Relaxed crystal structures

BaVTeO6 (P-31c), relaxed in r2SCAN:
{"group": "P-31c", "cell": {"a": 5.203, "c": 11.444}, "sites": [["Ba", "2b", 0, 0, 0], ["V", "2c", "1/3", "2/3", 0.25], ["Te", "2d", "2/3", "1/3", 0.25], ["O", "12i", -0.0002, 0.3983, 0.654]]}

BaCrTeO6 (C2), relaxed in r2SCAN:
{"group": "C2", "cell": {"a": 5.215, "b": 8.814, "c": 5.781, "beta": 91.28}, "sites": [["Ba", "2a", 0, 0, 0], ["Cr", "2b", 0, 0.6728, 0.5], ["Te", "2b", 0, 0.3308, 0.5], ["O", "4c", 0.1094, 0.4986, 0.6883], ["O", "4c", 0.1949, 0.1919, 0.6893], ["O", "4c", 0.1955, 0.7982, 0.6893]]}

FeCrTeO6 (P-421m), relaxed in r2SCAN:
{"group": "P-42_1m", "cell": {"a": 4.591, "c": 9.034}, "sites": [["Fe", "2c", 0, 0.5, 0.0863], ["Cr", "2c", 0, 0.5, 0.4147], ["Te", "2c", 0, 0.5, 0.7478], ["O", "4e", 0.298, 0.798, 0.7481], ["O", "4e", 0.3075, 0.8075, 0.0904], ["O", "4e", 0.3069, 0.8069, 0.4154]]}

SrFeTeO6 (C2), relaxed in r2SCAN:
{"group": "C2", "cell": {"a": 5.256, "b": 8.669, "c": 5.403, "beta": 91.94}, "sites": [["Sr", "2a", 0, 0, 0], ["Fe", "2b", 0, 0.6732, 0.5], ["Te", "2b", 0, 0.3341, 0.5], ["O", "4c", 0.1165, 0.5109, 0.6976], ["O", "4c", 0.1808, 0.1992, 0.7161], ["O", "4c", 0.1906, 0.8176, 0.6874]]}

LaCrTeO6 (P-31c), relaxed in r2SCAN:
{"group": "P-31c", "cell": {"a": 5.169, "c": 10.423}, "sites": [["La", "2b", 0, 0, 0], ["Cr", "2c", "1/3", "2/3", 0.25], ["Te", "2d", "2/3", "1/3", 0.25], ["O", "12i", 0.0081, 0.3755, 0.6462]]}

HgCrTeO6 (C2/c), relaxed in r2SCAN:
{"group": "C2/c", "cell": {"a": 5.089, "b": 9.047, "c": 10.217, "beta": 96.16}, "sites": [["Hg", "4a", 0, 0, 0], ["Cr", "4e", 0, 0.3021, 0.25], ["Te", "4e", 0, 0.6217, 0.25], ["O", "8f", 0.1047, 0.4563, 0.1472], ["O", "8f", 0.1695, 0.1478, 0.1387], ["O", "8f", 0.1841, 0.2411, 0.6489]]}

BaMnTeO6 (P-31c), relaxed in r2SCAN:
{"group": "P-31c", "cell": {"a": 5.109, "c": 11.648}, "sites": [["Ba", "2b", 0, 0, 0], ["Mn", "2c", "1/3", "2/3", 0.25], ["Te", "2d", "2/3", "1/3", 0.25], ["O", "12i", -0.0038, 0.3829, 0.6574]]}
